Relaxed surfaces of Sb3AsAl4 (I-42m)

Miller indices refer to the conventional cell with roughly a = 6.0 Å, c = 12.1 Å. A slab's termination, or an adsorbate's site, needn't be the most stable one. Unless it was free, the lattice is the bulk crystal's, which may come from another functional.

A (102) slab with H added as an adsorbate (16 Al, 4 As, 1 H and 12 Sb atoms, net moment 0.3 μB), relaxed in RPBE with the first 16 atoms held:
33
Lattice="6.1506 0 0 0 17.3852 0 0 0 20.9935" pbc="T T F"
Sb 3.004 10.93 5.647
Sb 3.072 2.181 5.67
Sb 3.063 6.448 5.717
As 3.058 15.188 5.86
Al 4.269 8.726 6.51
Al 4.26 13.134 6.542
Al 4.186 17.273 6.561
Al 4.403 4.308 6.656
Al 1.658 2.272 7.994
Al 1.64 6.397 8.041
Al 1.791 15.215 8.016
Al 1.81 10.86 8.092
Sb 0.169 0.003 8.164
Sb 0.163 8.685 8.225
Sb 0.169 13.036 8.246
As 0.166 4.326 8.261
Sb 3.265 2.128 10.239
As 3.207 10.886 10.247
Al 4.847 4.349 10.327
Sb 3.251 6.559 10.266
Sb 3.224 15.188 10.339
Al 4.741 8.863 10.46
Al 4.741 12.923 10.511
Al 4.904 17.321 10.495
Al 1.239 10.946 11.784
Al 1.187 1.799 11.855
Al 1.215 6.782 11.941
Al 1.045 15.262 11.88
Sb 0.339 4.288 12.551
As 6.079 17.313 12.726
Sb 6.047 8.86 12.87
Sb 6.108 13.028 12.868
H 5.234 4.304 13.724

A (102) slab (16 Al, 4 As and 12 Sb atoms), relaxed in RPBE with the first 16 atoms held:
32
Lattice="6.1506 0 0 0 17.3852 0 0 0 20.9935" pbc="T T F"
Sb 3.004 10.93 5.647
Sb 3.072 2.181 5.67
Sb 3.063 6.448 5.717
As 3.058 15.188 5.86
Al 4.269 8.726 6.51
Al 4.26 13.134 6.542
Al 4.186 17.273 6.561
Al 4.403 4.308 6.656
Al 1.658 2.272 7.994
Al 1.64 6.397 8.041
Al 1.791 15.215 8.016
Al 1.81 10.86 8.092
Sb 0.169 0.003 8.164
Sb 0.163 8.685 8.225
Sb 0.169 13.036 8.246
As 0.166 4.326 8.261
Sb 3.243 2.149 10.249
As 3.243 10.861 10.235
Sb 3.239 6.502 10.268
Sb 3.244 15.185 10.33
Al 4.881 4.325 10.402
Al 4.719 8.789 10.452
Al 4.732 12.917 10.499
Al 4.868 17.356 10.481
Al 1.33 10.877 11.839
Al 1.113 15.293 11.936
Al 1.188 2.037 11.957
Al 1.193 6.444 11.982
As 6.132 17.374 12.639
Sb 6.076 4.242 12.843
Sb 6.149 8.731 12.773
Sb 6.145 13.002 12.823
